Relaxed structures from a DFT study of the aqueous cleavage of the Si-N bond of Si(NH2)F2-NHSiH3 (a cluster model of silicon nitride) by acid hydrolysis with H3O⁺; 3 further explicit waters

They can include metastable forms and fragments. Learned potentials proposed many of the starting structures.

The reactants' complex (2 F, 15 H, 2 N, 4 O and 2 Si atoms, charge +1, singlet), relaxed in B3LYP-D4 in a continuum of water:
25
pbc="F F F"
N 1.327 -1.162 -1.167
Si -0.258 -0.85 -1.915
F 0.013 -0.028 -3.25
F -0.736 -2.295 -2.392
N -1.27 -0.047 -0.875
Si -2.302 1.351 -1.082
O 0.428 1.716 1.896
O -0.844 -0.729 1.935
O 0.864 -2.667 1.088
O 2.275 1.189 -0.113
H 2.002 -1.616 -1.798
H 1.233 -1.79 -0.31
H -1.252 -0.4 0.101
H -3.703 1.006 -0.746
H -1.852 2.442 -0.184
H -2.205 1.775 -2.496
H -0.213 2.395 1.628
H 1.63 1.439 0.59
H 0.831 2.06 2.71
H -0.407 0.146 2.063
H -1.492 -0.815 2.65
H 1.629 -2.773 1.675
H 0.267 -2.021 1.542
H 2.274 1.932 -0.736
H 1.762 -0.258 -0.813

The products' complex (2 F, 15 H, 2 N, 4 O and 2 Si atoms, charge +1, singlet), relaxed in B3LYP-D4 in a continuum of water:
25
pbc="F F F"
N -2.008 -0.653 0.252
Si -1.056 -0.349 1.907
F -0.27 -0.092 3.379
F -2.431 -0.782 2.68
N 0.568 1.878 -0.923
Si 2.294 1.626 -0.378
O -0.891 1.242 1.434
O 0.979 -2.346 -1.034
O -0.002 -1.549 1.439
O -0.338 -0.345 -2.284
H -2.334 -1.623 0.182
H -1.46 -0.471 -0.602
H 0.252 1.114 -1.579
H 3.121 1.68 -1.597
H 2.591 2.721 0.564
H 2.302 0.301 0.265
H -0.084 1.819 -0.11
H -0.484 1.817 2.101
H 0.616 -2.127 -0.144
H 0.669 -3.244 -1.221
H -2.845 -0.063 0.192
H 0.177 -1.136 -1.976
H 0.409 2.781 -1.39
H -0.473 -0.453 -3.237
H 0.698 -1.747 2.08

An intermediate (2 F, 15 H, 2 N, 4 O and 2 Si atoms, charge +1, singlet), relaxed in B3LYP-D4 in a continuum of water:
25
pbc="F F F"
N -0.323 2.092 1.246
Si -0.042 0.183 1.261
F 1.093 0.406 2.486
F -1.302 0.004 2.355
N 0.339 -1.724 1.349
Si -0.102 -2.743 -0.086
O -1.187 1.67 -2.257
O 1.364 0.349 0.092
O 1.354 0.834 -2.368
O -1.046 -0.02 -0.119
H -0.034 2.535 2.124
H 0.192 2.563 0.496
H 1.339 -1.84 1.557
H 0.463 -4.084 0.189
H 0.522 -2.166 -1.287
H -1.571 -2.819 -0.157
H -1.83 1.326 -2.896
H -1.973 -0.185 0.108
H -0.133 -2.094 2.184
H -1.312 2.324 1.107
H 1.337 0.527 -0.942
H 2.225 0.611 0.453
H 0.429 1.163 -2.529
H 1.44 0.021 -2.891
H -1.242 1.066 -1.475

An intermediate (2 F, 15 H, 2 N, 4 O and 2 Si atoms, charge +1, singlet), relaxed in B3LYP-D4 in a continuum of water:
25
pbc="F F F"
N 0.413 -2.376 1.076
Si -0.134 -0.521 1.186
F 0.964 -0.298 2.465
F -1.343 -0.969 2.286
N -0.687 1.347 1.424
Si 0.016 2.602 0.329
O -1.117 -0.201 -2.773
O 1.154 -0.041 0.064
O 1.38 -0.268 -2.345
O -1.192 -0.702 -0.166
H 1.149 -2.611 1.75
H -0.367 -3.015 1.258
H -1.712 1.368 1.347
H -0.246 2.212 -1.066
H 1.449 2.735 0.644
H -0.69 3.866 0.644
H -1.434 0.695 -2.967
H -2.079 -0.994 0.087
H -0.5 1.605 2.401
H 0.776 -2.611 0.147
H 2.019 0.084 0.481
H 1.295 -0.198 -1.232
H 0.398 -0.236 -2.668
H 1.739 -1.142 -2.579
H -1.251 -0.331 -1.791

An intermediate (2 F, 15 H, 2 N, 4 O and 2 Si atoms, charge +1, singlet), relaxed in B3LYP-D4 in a continuum of water:
25
pbc="F F F"
N -1.626 0.898 -0.493
Si -0.004 1.147 0.538
F 1.46 1.433 1.31
F -0.306 2.753 0.446
N -0.586 0.162 1.804
Si 0.26 -0.286 3.257
O -2.02 -1.932 -1.326
O 0.071 -0.878 -2.689
O 3.393 0.256 -0.894
O 0.865 0.528 -0.813
H -1.844 -0.09 -0.712
H -1.602 1.4 -1.387
H -1.518 -0.241 1.719
H 1.517 -1.023 2.974
H 0.594 0.884 4.106
H -0.652 -1.178 4.017
H -1.776 -2.65 -0.719
H -2.434 1.272 0.016
H -2.833 -2.233 -1.763
H -0.25 -0.364 -3.447
H -0.719 -1.362 -2.332
H 3.843 1.081 -1.142
H 1.894 0.455 -0.79
H 0.493 -0.042 -1.64
H 3.781 0.009 -0.038

An intermediate (2 F, 15 H, 2 N, 4 O and 2 Si atoms, charge +1, singlet), relaxed in B3LYP-D4 in a continuum of water:
25
pbc="F F F"
N 1.832 -0.361 0.461
Si 0.507 0.823 1.286
F -0.613 1.816 2.078
F 1.708 1.301 2.294
N 0.269 1.657 -0.214
Si -0.55 3.198 -0.368
O -0.274 -3.05 0.663
O -0.261 -2.366 -1.733
O -0.306 -0.572 1.722
O -1.412 -0.13 -1.768
H 2.639 0.151 0.09
H 2.205 -1.032 1.141
H 0.964 1.503 -0.946
H -0.333 3.643 -1.767
H -2.005 3.052 -0.132
H -0.016 4.238 0.545
H -0.265 -2.176 1.134
H -0.255 -2.71 -0.728
H 0.542 -3.504 0.929
H 1.452 -0.917 -0.313
H -0.754 -3.003 -2.281
H -2.295 -0.178 -1.366
H -1.121 -0.429 2.226
H -0.765 -1.445 -1.759
H -0.895 0.488 -1.194

An intermediate (2 F, 15 H, 2 N, 4 O and 2 Si atoms, charge +1, singlet), relaxed in B3LYP-D4 in a continuum of water:
25
pbc="F F F"
N -3.315 -0.15 -0.696
Si -1.518 -0.162 -0.02
F -1.903 1.135 0.888
F -1.847 -1.628 0.624
N 0.192 -0.234 0.826
Si 0.29 -0.685 2.578
O 1.637 0.485 -2.095
O 1.846 -1.957 -0.815
O -0.963 0.021 -1.535
O 1.786 2.123 0.104
H -3.478 -0.912 -1.365
H -4.021 -0.254 0.042
H 0.678 0.672 0.672
H 1.533 -0.089 3.109
H -0.898 -0.143 3.264
H 0.332 -2.158 2.638
H 1.867 0.859 -2.958
H -0.006 0.163 -1.755
H 2.719 -2.141 -0.438
H 1.829 1.181 -1.423
H -3.534 0.721 -1.192
H 1.395 3.011 0.062
H 0.781 -0.919 0.299
H 1.975 -1.176 -1.397
H 2.622 2.238 0.583
